Relaxed structures from a DFT study of Si(nPr)Cl3 adsorbed on TiN(111), with a full layer of O in the places of the next N

They can include metastable forms and reference structures, such as a clean host or a free molecule. Learned potentials proposed many of the starting structures, and made any amorphous part.

A slab (C3Cl3H7N36O24SiTi48), relaxed in r2SCAN+rVV10 with the first 48 atoms held:
122
Lattice="10.3475 0 0 -5.1737 8.9612 0 0 0 30" pbc="T T F"
O 1.725 0 5
O 6.898 0 5
O -0.862 1.494 5
O 4.311 1.494 5
O 1.725 2.987 5
O 6.898 2.987 5
O -0.862 4.481 5
O 4.311 4.481 5
O -3.449 5.974 5
O 1.725 5.974 5
O -0.862 7.468 5
O 4.311 7.468 5
Ti 3.449 0 5.95
Ti 8.623 0 5.95
Ti 0.862 1.494 5.95
Ti 6.036 1.494 5.95
Ti -1.725 2.987 5.95
Ti 3.449 2.987 5.95
Ti 0.862 4.481 5.95
Ti 6.036 4.481 5.95
Ti -1.725 5.974 5.95
Ti 3.449 5.974 5.95
Ti -4.311 7.468 5.95
Ti 0.862 7.468 5.95
N 0 0 7.17
N 5.174 0 7.17
N 2.587 1.494 7.17
N 7.761 1.494 7.17
N 0 2.987 7.17
N 5.174 2.987 7.17
N -2.587 4.481 7.17
N 2.587 4.481 7.17
N 0 5.974 7.17
N 5.174 5.974 7.17
N -2.587 7.468 7.17
N 2.587 7.468 7.17
Ti 1.725 0 8.389
Ti 6.898 0 8.389
Ti -0.862 1.494 8.389
Ti 4.311 1.494 8.389
Ti 1.725 2.987 8.389
Ti 6.898 2.987 8.389
Ti -0.862 4.481 8.389
Ti 4.311 4.481 8.389
Ti -3.449 5.974 8.389
Ti 1.725 5.974 8.389
Ti -0.862 7.468 8.389
Ti 4.311 7.468 8.389
N 3.45 0.001 9.609
N 8.623 0.002 9.61
N 0.863 1.495 9.609
N 6.037 1.495 9.61
N -1.724 2.988 9.609
N 3.45 2.989 9.608
N 0.863 4.482 9.608
N 6.037 4.482 9.609
N -1.724 5.976 9.61
N 3.45 5.976 9.609
N -4.311 7.469 9.609
N 0.863 7.47 9.609
Ti 0.001 0.002 10.82
Ti 5.174 0.003 10.82
Ti 2.59 1.496 10.819
Ti 7.763 1.496 10.821
Ti 0.001 2.991 10.819
Ti 5.174 2.991 10.819
Ti -2.585 4.481 10.819
Ti 2.588 4.483 10.818
Ti 0.003 5.977 10.818
Ti 5.176 5.976 10.819
Ti -2.586 7.472 10.82
Ti 2.587 7.471 10.82
N 1.727 0.001 12.059
N 6.9 0.002 12.06
N -0.863 1.497 12.06
N 4.313 1.494 12.058
N 1.726 2.99 12.054
N 6.9 2.99 12.06
N -0.862 4.482 12.058
N 4.314 4.484 12.057
N -3.449 5.976 12.059
N 1.725 5.979 12.057
N -0.86 7.471 12.059
N 4.314 7.471 12.059
Ti 3.454 0.016 13.308
Ti 8.629 0.013 13.312
Ti 0.87 1.506 13.292
Ti 6.04 1.507 13.299
Ti -1.714 2.999 13.31
Ti 3.457 3.001 13.293
Ti 0.871 4.495 13.294
Ti 6.043 4.492 13.306
Ti -1.715 5.984 13.299
Ti 3.456 5.987 13.295
Ti -4.304 7.48 13.31
Ti 0.868 7.481 13.307
O 0 0.001 14.222
O 5.173 0.002 14.231
O 2.587 1.502 14.229
O 7.759 1.496 14.228
O 0.007 2.992 14.226
O 5.173 2.989 14.229
O -2.586 4.481 14.229
O 2.586 4.482 14.226
O 0.002 5.975 14.228
O 5.175 5.976 14.228
O -2.584 7.464 14.222
O 2.587 7.469 14.228
H 1.771 3.182 16.34
H 4.033 4.56 16.375
H 3.914 2.05 16.779
Cl -3.311 8.687 17.085
Cl -0.874 1.582 17.241
C 4.285 4.104 17.334
C 2.038 2.928 17.371
H 5.368 3.97 17.37
C 3.558 2.777 17.515
Si 1.068 1.438 17.87
H 1.671 3.752 17.995
H 4.007 4.812 18.118
H 3.801 2.36 18.498
Cl 1.071 1.24 19.902

A slab (C3Cl3H7N36O24SiTi48), relaxed in r2SCAN+rVV10 with the first 48 atoms held:
122
Lattice="10.3475 0 0 -5.1737 8.9612 0 0 0 30" pbc="T T F"
O 1.725 0 5
O 6.898 0 5
O -0.862 1.494 5
O 4.311 1.494 5
O 1.725 2.987 5
O 6.898 2.987 5
O -0.862 4.481 5
O 4.311 4.481 5
O -3.449 5.974 5
O 1.725 5.974 5
O -0.862 7.468 5
O 4.311 7.468 5
Ti 3.449 0 5.95
Ti 8.623 0 5.95
Ti 0.862 1.494 5.95
Ti 6.036 1.494 5.95
Ti -1.725 2.987 5.95
Ti 3.449 2.987 5.95
Ti 0.862 4.481 5.95
Ti 6.036 4.481 5.95
Ti -1.725 5.974 5.95
Ti 3.449 5.974 5.95
Ti -4.311 7.468 5.95
Ti 0.862 7.468 5.95
N 0 0 7.17
N 5.174 0 7.17
N 2.587 1.494 7.17
N 7.761 1.494 7.17
N 0 2.987 7.17
N 5.174 2.987 7.17
N -2.587 4.481 7.17
N 2.587 4.481 7.17
N 0 5.974 7.17
N 5.174 5.974 7.17
N -2.587 7.468 7.17
N 2.587 7.468 7.17
Ti 1.725 0 8.389
Ti 6.898 0 8.389
Ti -0.862 1.494 8.389
Ti 4.311 1.494 8.389
Ti 1.725 2.987 8.389
Ti 6.898 2.987 8.389
Ti -0.862 4.481 8.389
Ti 4.311 4.481 8.389
Ti -3.449 5.974 8.389
Ti 1.725 5.974 8.389
Ti -0.862 7.468 8.389
Ti 4.311 7.468 8.389
N 3.45 0.002 9.609
N 8.623 0.002 9.61
N 0.863 1.495 9.609
N 6.037 1.495 9.609
N -1.724 2.988 9.61
N 3.45 2.989 9.608
N 0.862 4.482 9.609
N 6.037 4.482 9.609
N -1.724 5.976 9.609
N 3.45 5.976 9.609
N -4.311 7.469 9.609
N 0.863 7.47 9.609
Ti 0.002 0.003 10.819
Ti 5.175 0.004 10.821
Ti 2.588 1.496 10.819
Ti 7.762 1.496 10.821
Ti 0.002 2.989 10.821
Ti 5.174 2.989 10.818
Ti -2.584 4.483 10.819
Ti 2.588 4.484 10.818
Ti 0.001 5.977 10.82
Ti 5.174 5.976 10.817
Ti -2.585 7.471 10.818
Ti 2.588 7.47 10.819
N 1.727 0.002 12.058
N 6.9 0.003 12.06
N -0.862 1.496 12.061
N 4.314 1.495 12.058
N 1.725 2.988 12.056
N 6.9 2.989 12.059
N -0.863 4.482 12.06
N 4.313 4.484 12.056
N -3.448 5.977 12.057
N 1.726 5.978 12.057
N -0.861 7.47 12.059
N 4.312 7.47 12.057
Ti 3.455 0.013 13.304
Ti 8.629 0.013 13.305
Ti 0.869 1.503 13.302
Ti 6.041 1.508 13.306
Ti -1.715 2.999 13.31
Ti 3.454 2.997 13.288
Ti 0.869 4.494 13.296
Ti 6.041 4.491 13.301
Ti -1.714 5.986 13.304
Ti 3.454 5.985 13.3
Ti -4.303 7.477 13.304
Ti 0.87 7.482 13.303
O 5.174 0.002 14.229
O 2.586 1.497 14.231
O 7.76 1.495 14.228
O 0.007 2.989 14.229
O 5.172 2.991 14.228
O 2.586 4.481 14.225
O 7.756 4.484 14.22
O 0.003 5.978 14.226
O 5.175 5.976 14.225
O -2.587 7.468 14.228
O 2.589 7.467 14.231
O -5.172 8.956 14.222
H 1.993 3.028 16.352
H 4.15 4.533 16.381
H 1.805 5.442 16.801
Cl -1.149 4.478 17.109
Cl -0.515 1.23 17.241
C 3.84 4.956 17.339
C 1.865 3.37 17.384
H 4.153 6.002 17.362
C 2.334 4.823 17.531
Si 0.114 3.068 17.88
H 2.476 2.703 18.005
H 4.382 4.425 18.124
H 2.057 5.209 18.518
Cl -0.069 3.134 19.913

A slab (C3Cl3H7N36O24SiTi48), relaxed in r2SCAN+rVV10 with the first 48 atoms held:
122
Lattice="10.3475 0 0 -5.1737 8.9612 0 0 0 30" pbc="T T F"
O 1.725 0 5
O 6.898 0 5
O -0.862 1.494 5
O 4.311 1.494 5
O 1.725 2.987 5
O 6.898 2.987 5
O -0.862 4.481 5
O 4.311 4.481 5
O -3.449 5.974 5
O 1.725 5.974 5
O -0.862 7.468 5
O 4.311 7.468 5
Ti 3.449 0 5.95
Ti 8.623 0 5.95
Ti 0.862 1.494 5.95
Ti 6.036 1.494 5.95
Ti -1.725 2.987 5.95
Ti 3.449 2.987 5.95
Ti 0.862 4.481 5.95
Ti 6.036 4.481 5.95
Ti -1.725 5.974 5.95
Ti 3.449 5.974 5.95
Ti -4.311 7.468 5.95
Ti 0.862 7.468 5.95
N 0 0 7.17
N 5.174 0 7.17
N 2.587 1.494 7.17
N 7.761 1.494 7.17
N 0 2.987 7.17
N 5.174 2.987 7.17
N -2.587 4.481 7.17
N 2.587 4.481 7.17
N 0 5.974 7.17
N 5.174 5.974 7.17
N -2.587 7.468 7.17
N 2.587 7.468 7.17
Ti 1.725 0 8.389
Ti 6.898 0 8.389
Ti -0.862 1.494 8.389
Ti 4.311 1.494 8.389
Ti 1.725 2.987 8.389
Ti 6.898 2.987 8.389
Ti -0.862 4.481 8.389
Ti 4.311 4.481 8.389
Ti -3.449 5.974 8.389
Ti 1.725 5.974 8.389
Ti -0.862 7.468 8.389
Ti 4.311 7.468 8.389
N 3.451 0.002 9.61
N 8.623 0.001 9.609
N 0.864 1.495 9.609
N 6.037 1.495 9.61
N -1.724 2.988 9.608
N 3.45 2.989 9.609
N 0.863 4.482 9.608
N 6.037 4.483 9.61
N -1.724 5.977 9.609
N 3.45 5.976 9.609
N -4.311 7.47 9.609
N 0.863 7.47 9.61
Ti 0.001 0.003 10.819
Ti 5.176 0.003 10.822
Ti 2.589 1.497 10.82
Ti 7.763 1.496 10.82
Ti 0.001 2.99 10.818
Ti 5.176 2.991 10.819
Ti -2.584 4.483 10.817
Ti 2.589 4.484 10.819
Ti 0.002 5.977 10.818
Ti 5.174 5.978 10.818
Ti -2.586 7.473 10.819
Ti 2.587 7.471 10.822
N 1.728 0.002 12.06
N 6.899 0.003 12.061
N -0.862 1.496 12.057
N 4.312 1.496 12.061
N 1.728 2.99 12.056
N 6.9 2.99 12.058
N -0.862 4.484 12.055
N 4.313 4.484 12.059
N -3.449 5.977 12.056
N 1.727 5.978 12.058
N -0.861 7.471 12.06
N 4.313 7.47 12.059
Ti 3.454 0.014 13.313
Ti 8.627 0.012 13.303
Ti 0.867 1.504 13.293
Ti 6.043 1.503 13.305
Ti -1.716 2.998 13.298
Ti 3.458 3 13.305
Ti 0.869 4.492 13.289
Ti 6.045 4.495 13.305
Ti -1.713 5.986 13.3
Ti 3.455 5.985 13.304
Ti -4.307 7.483 13.304
Ti 0.869 7.479 13.306
O -0.001 0.003 14.228
O 5.174 0.001 14.23
O 2.585 1.502 14.229
O 7.763 1.498 14.232
O 0.002 2.988 14.224
O 5.18 2.994 14.221
O -2.586 4.484 14.224
O 2.586 4.48 14.231
O 0 5.972 14.229
O 5.176 5.976 14.228
O -2.587 7.463 14.22
O 2.587 7.469 14.23
H 1.467 3.239 16.376
H -0.998 4.147 16.389
H -0.403 1.68 16.719
Cl -3.116 8.768 17.111
Cl 4.353 2.189 17.272
H 8.113 3.238 17.263
C -1.204 3.596 17.309
C 1.233 2.91 17.393
C -0.225 2.441 17.484
Si 2.482 1.647 17.895
H 1.4 3.777 18.044
H -1.13 4.302 18.138
H -0.406 1.953 18.447
Cl 2.517 1.449 19.927

A slab (C3Cl3H7N36O24SiTi48), relaxed in r2SCAN+rVV10 with the first 48 atoms held:
122
Lattice="10.3475 0 0 -5.1737 8.9612 0 0 0 30" pbc="T T F"
O 1.725 0 5
O 6.898 0 5
O -0.862 1.494 5
O 4.311 1.494 5
O 1.725 2.987 5
O 6.898 2.987 5
O -0.862 4.481 5
O 4.311 4.481 5
O -3.449 5.974 5
O 1.725 5.974 5
O -0.862 7.468 5
O 4.311 7.468 5
Ti 3.449 0 5.95
Ti 8.623 0 5.95
Ti 0.862 1.494 5.95
Ti 6.036 1.494 5.95
Ti -1.725 2.987 5.95
Ti 3.449 2.987 5.95
Ti 0.862 4.481 5.95
Ti 6.036 4.481 5.95
Ti -1.725 5.974 5.95
Ti 3.449 5.974 5.95
Ti -4.311 7.468 5.95
Ti 0.862 7.468 5.95
N 0 0 7.17
N 5.174 0 7.17
N 2.587 1.494 7.17
N 7.761 1.494 7.17
N 0 2.987 7.17
N 5.174 2.987 7.17
N -2.587 4.481 7.17
N 2.587 4.481 7.17
N 0 5.974 7.17
N 5.174 5.974 7.17
N -2.587 7.468 7.17
N 2.587 7.468 7.17
Ti 1.725 0 8.389
Ti 6.898 0 8.389
Ti -0.862 1.494 8.389
Ti 4.311 1.494 8.389
Ti 1.725 2.987 8.389
Ti 6.898 2.987 8.389
Ti -0.862 4.481 8.389
Ti 4.311 4.481 8.389
Ti -3.449 5.974 8.389
Ti 1.725 5.974 8.389
Ti -0.862 7.468 8.389
Ti 4.311 7.468 8.389
N 3.45 0.002 9.61
N 8.624 0.001 9.608
N 0.864 1.495 9.61
N 6.036 1.495 9.609
N -1.724 2.989 9.608
N 3.449 2.989 9.609
N 0.863 4.482 9.61
N 6.036 4.483 9.609
N -1.724 5.976 9.61
N 3.45 5.976 9.61
N -4.311 7.469 9.609
N 0.863 7.469 9.608
Ti 0.001 0.001 10.819
Ti 5.175 0.001 10.819
Ti 2.59 1.497 10.822
Ti 7.764 1.496 10.817
Ti -0.001 2.991 10.819
Ti 5.174 2.991 10.818
Ti -2.586 4.481 10.819
Ti 2.588 4.483 10.82
Ti 0.002 5.977 10.819
Ti 5.175 5.977 10.819
Ti -2.586 7.471 10.819
Ti 2.587 7.472 10.821
N 1.726 0.002 12.06
N 6.901 0 12.055
N -0.86 1.497 12.058
N 4.308 1.496 12.059
N 1.726 2.99 12.06
N 6.901 2.992 12.054
N -0.861 4.482 12.058
N 4.312 4.481 12.06
N -3.449 5.975 12.057
N 1.725 5.976 12.059
N -0.862 7.471 12.06
N 4.314 7.469 12.058
Ti 3.459 0.01 13.312
Ti 8.626 0.011 13.295
Ti 0.867 1.505 13.304
Ti 6.044 1.502 13.275
Ti -1.719 2.997 13.306
Ti 3.46 3.001 13.317
Ti 0.869 4.492 13.303
Ti 6.042 4.493 13.305
Ti -1.716 5.984 13.299
Ti 3.455 5.989 13.3
Ti -4.308 7.482 13.306
Ti 0.869 7.479 13.303
O 0 0.002 14.228
O 5.178 0.004 14.228
O 2.586 1.497 14.222
O 7.761 1.498 14.226
O -0.001 2.988 14.228
O 5.18 2.987 14.226
O -2.587 4.479 14.229
O 2.586 4.484 14.228
O 0 5.976 14.229
O 5.175 5.975 14.229
O -2.591 7.462 14.221
O 2.586 7.469 14.23
H 6.197 1.636 16.417
H 8.497 0.362 16.453
H 1.074 8.155 16.747
Cl -1.963 8.746 17.067
Cl 3.458 3.083 17.235
C 6.073 1.23 17.426
H 3.447 7.81 17.358
C 3.03 8.819 17.377
C 1.514 8.789 17.523
Si 4.284 1.325 17.878
H 6.591 1.924 18.099
H 8.666 0.399 18.206
H 1.249 8.328 18.48
Cl 4.059 1.219 19.905

A slab (C3Cl3H7N36O24SiTi48), relaxed in rev-vdW-DF2 with the first 48 atoms held:
122
Lattice="10.362 0 0 -5.181 8.9737 0 0 0 30.042" pbc="T T F"
O 1.727 0 5.007
O 6.908 0 5.007
O -0.863 1.496 5.007
O 4.317 1.496 5.007
O 1.727 2.991 5.007
O 6.908 2.991 5.007
O -0.863 4.487 5.007
O 4.317 4.487 5.007
O -3.454 5.982 5.007
O 1.727 5.982 5.007
O -0.863 7.479 5.007
O 4.317 7.479 5.007
Ti 3.454 0 5.958
Ti 8.635 0 5.958
Ti 0.863 1.496 5.958
Ti 6.045 1.496 5.958
Ti -1.727 2.991 5.958
Ti 3.454 2.991 5.958
Ti 0.863 4.487 5.958
Ti 6.045 4.487 5.958
Ti -1.727 5.982 5.958
Ti 3.454 5.982 5.958
Ti -4.317 7.479 5.958
Ti 0.863 7.479 5.958
N 0 0 7.18
N 5.181 0 7.18
N 2.591 1.496 7.18
N 7.772 1.496 7.18
N 0 2.991 7.18
N 5.181 2.991 7.18
N -2.591 4.487 7.18
N 2.591 4.487 7.18
N 0 5.982 7.18
N 5.181 5.982 7.18
N -2.591 7.479 7.18
N 2.591 7.479 7.18
Ti 1.727 0 8.401
Ti 6.908 0 8.401
Ti -0.863 1.496 8.401
Ti 4.317 1.496 8.401
Ti 1.727 2.991 8.401
Ti 6.908 2.991 8.401
Ti -0.863 4.487 8.401
Ti 4.317 4.487 8.401
Ti -3.454 5.982 8.401
Ti 1.727 5.982 8.401
Ti -0.863 7.479 8.401
Ti 4.317 7.479 8.401
N 3.455 0.001 9.622
N 8.636 0.002 9.622
N 0.864 1.497 9.622
N 6.045 1.497 9.623
N -1.726 2.993 9.622
N 3.455 2.993 9.621
N 0.864 4.489 9.621
N 6.046 4.488 9.622
N -1.726 5.984 9.623
N 3.455 5.985 9.622
N -4.317 7.479 9.622
N 0.864 7.48 9.622
Ti 0.001 0.002 10.835
Ti 5.182 0.003 10.835
Ti 2.593 1.498 10.834
Ti 7.774 1.498 10.836
Ti 0.001 2.995 10.834
Ti 5.182 2.995 10.834
Ti -2.589 4.489 10.835
Ti 2.592 4.49 10.833
Ti 0.003 5.985 10.834
Ti 5.183 5.984 10.834
Ti -2.589 7.482 10.835
Ti 2.591 7.482 10.835
N 1.73 0.001 12.073
N 6.91 0.002 12.074
N -0.865 1.498 12.073
N 4.319 1.496 12.072
N 1.728 2.994 12.068
N 6.91 2.994 12.074
N -0.863 4.489 12.073
N 4.32 4.49 12.071
N -3.453 5.984 12.073
N 1.728 5.987 12.072
N -0.862 7.481 12.074
N 4.319 7.481 12.073
Ti 3.458 0.014 13.324
Ti 8.64 0.011 13.328
Ti 0.87 1.506 13.307
Ti 6.048 1.508 13.317
Ti -1.717 3.001 13.325
Ti 3.461 3.002 13.307
Ti 0.871 4.498 13.312
Ti 6.051 4.496 13.323
Ti -1.719 5.991 13.318
Ti 3.459 5.992 13.313
Ti -4.312 7.488 13.325
Ti 0.868 7.49 13.322
O 0 0.001 14.248
O -2.588 7.476 14.249
O 5.18 0.002 14.257
O 2.591 1.502 14.255
O 7.77 1.497 14.255
O 0.007 2.995 14.253
O 5.18 2.993 14.256
O -2.59 4.487 14.256
O 2.59 4.487 14.254
O 0.002 5.983 14.255
O 5.182 5.983 14.255
O 2.591 7.479 14.255
H 1.765 3.14 16.424
H 4.041 4.521 16.468
H 3.913 2.014 16.944
Cl -3.369 8.65 17.175
Cl 9.435 1.568 17.323
C 2.01 2.902 17.472
H 5.348 3.966 17.539
C 4.258 4.093 17.458
C 3.53 2.764 17.657
Si 1.024 1.407 17.966
H 1.618 3.737 18.081
H 3.947 4.831 18.214
H 3.754 2.373 18.664
Cl 1.01 1.198 20.011

A slab (C3Cl3H7N36O24SiTi48), relaxed in vdW-DF2 with the first 48 atoms held:
122
Lattice="10.6041 0 0 -5.3021 9.1834 0 0 0 30.744" pbc="T T F"
O 1.768 0 5.124
O 7.069 0 5.124
O -0.883 1.531 5.124
O 4.418 1.531 5.124
O 1.768 3.061 5.124
O 7.069 3.061 5.124
O -0.883 4.592 5.124
O 4.418 4.592 5.124
O -3.535 6.122 5.124
O 1.768 6.122 5.124
O -0.883 7.653 5.124
O 4.418 7.653 5.124
Ti 3.534 0 6.098
Ti 8.837 0 6.098
Ti 0.883 1.531 6.098
Ti 6.186 1.531 6.098
Ti -1.768 3.061 6.098
Ti 3.534 3.061 6.098
Ti 0.883 4.592 6.098
Ti 6.186 4.592 6.098
Ti -1.768 6.122 6.098
Ti 3.534 6.122 6.098
Ti -4.418 7.653 6.098
Ti 0.883 7.653 6.098
N 0 0 7.348
N 5.302 0 7.348
N 2.651 1.531 7.348
N 7.953 1.531 7.348
N 0 3.061 7.348
N 5.302 3.061 7.348
N -2.651 4.592 7.348
N 2.651 4.592 7.348
N 0 6.122 7.348
N 5.302 6.122 7.348
N -2.651 7.653 7.348
N 2.651 7.653 7.348
Ti 1.768 0 8.597
Ti 7.069 0 8.597
Ti -0.883 1.531 8.597
Ti 4.418 1.531 8.597
Ti 1.768 3.061 8.597
Ti 7.069 3.061 8.597
Ti -0.883 4.592 8.597
Ti 4.418 4.592 8.597
Ti -3.535 6.122 8.597
Ti 1.768 6.122 8.597
Ti -0.883 7.653 8.597
Ti 4.418 7.653 8.597
N 3.535 0.001 9.832
N 8.837 0.002 9.833
N 0.884 4.594 9.831
N 6.187 4.593 9.832
N 0.884 1.532 9.852
N 6.186 1.532 9.853
N -1.766 3.062 9.852
N 3.536 3.063 9.851
N -1.767 6.124 9.852
N 3.535 6.125 9.852
N -4.417 7.654 9.853
N 0.885 7.655 9.853
Ti 5.272 0.004 11.089
Ti 10.575 0.003 11.089
Ti 2.668 1.507 11.087
Ti 7.971 1.507 11.091
Ti 0.017 3.091 11.089
Ti 5.319 3.092 11.09
Ti 2.622 4.595 11.086
Ti 7.925 4.593 11.09
Ti 0.017 6.099 11.087
Ti 5.319 6.098 11.088
Ti -2.634 7.683 11.093
Ti 2.667 7.683 11.094
N 1.762 3.075 12.345
N 4.433 4.595 12.349
N 1.783 0.002 12.351
N 7.083 0.003 12.353
N 4.413 1.52 12.352
N 9.713 1.522 12.353
N 7.064 3.075 12.352
N -0.871 4.594 12.35
N 1.761 6.115 12.352
N 7.063 6.113 12.354
N -0.888 7.666 12.351
N 4.413 7.666 12.351
Ti 0.885 1.541 13.559
Ti 6.187 1.542 13.568
Ti -1.756 3.07 13.575
Ti 3.54 3.071 13.559
Ti -1.763 6.132 13.571
Ti 3.536 6.13 13.568
Ti -4.415 7.66 13.571
Ti 0.886 7.662 13.571
Ti 3.536 0.014 13.794
Ti 8.84 0.01 13.802
Ti 0.888 4.607 13.771
Ti 6.192 4.601 13.792
O 5.286 0.003 14.572
O 10.591 0.003 14.562
O 2.657 1.526 14.571
O 7.957 1.521 14.57
O 0.017 3.079 14.565
O 5.308 3.078 14.57
O 2.636 4.591 14.567
O 7.94 4.592 14.572
O 0.007 6.112 14.569
O 5.308 6.111 14.571
O -2.64 7.666 14.563
O 2.66 7.669 14.571
H 1.769 3.158 16.788
H 4.054 4.55 16.825
H 3.917 2.045 17.311
Cl -3.546 8.855 17.547
Cl 9.625 1.636 17.678
C 2.005 2.932 17.832
C 4.276 4.13 17.808
H 5.358 3.994 17.883
C 3.539 2.79 18.018
Si 0.989 1.44 18.337
H 1.624 3.771 18.428
H 3.974 4.863 18.561
H 3.762 2.411 19.021
Cl 0.963 1.241 20.405
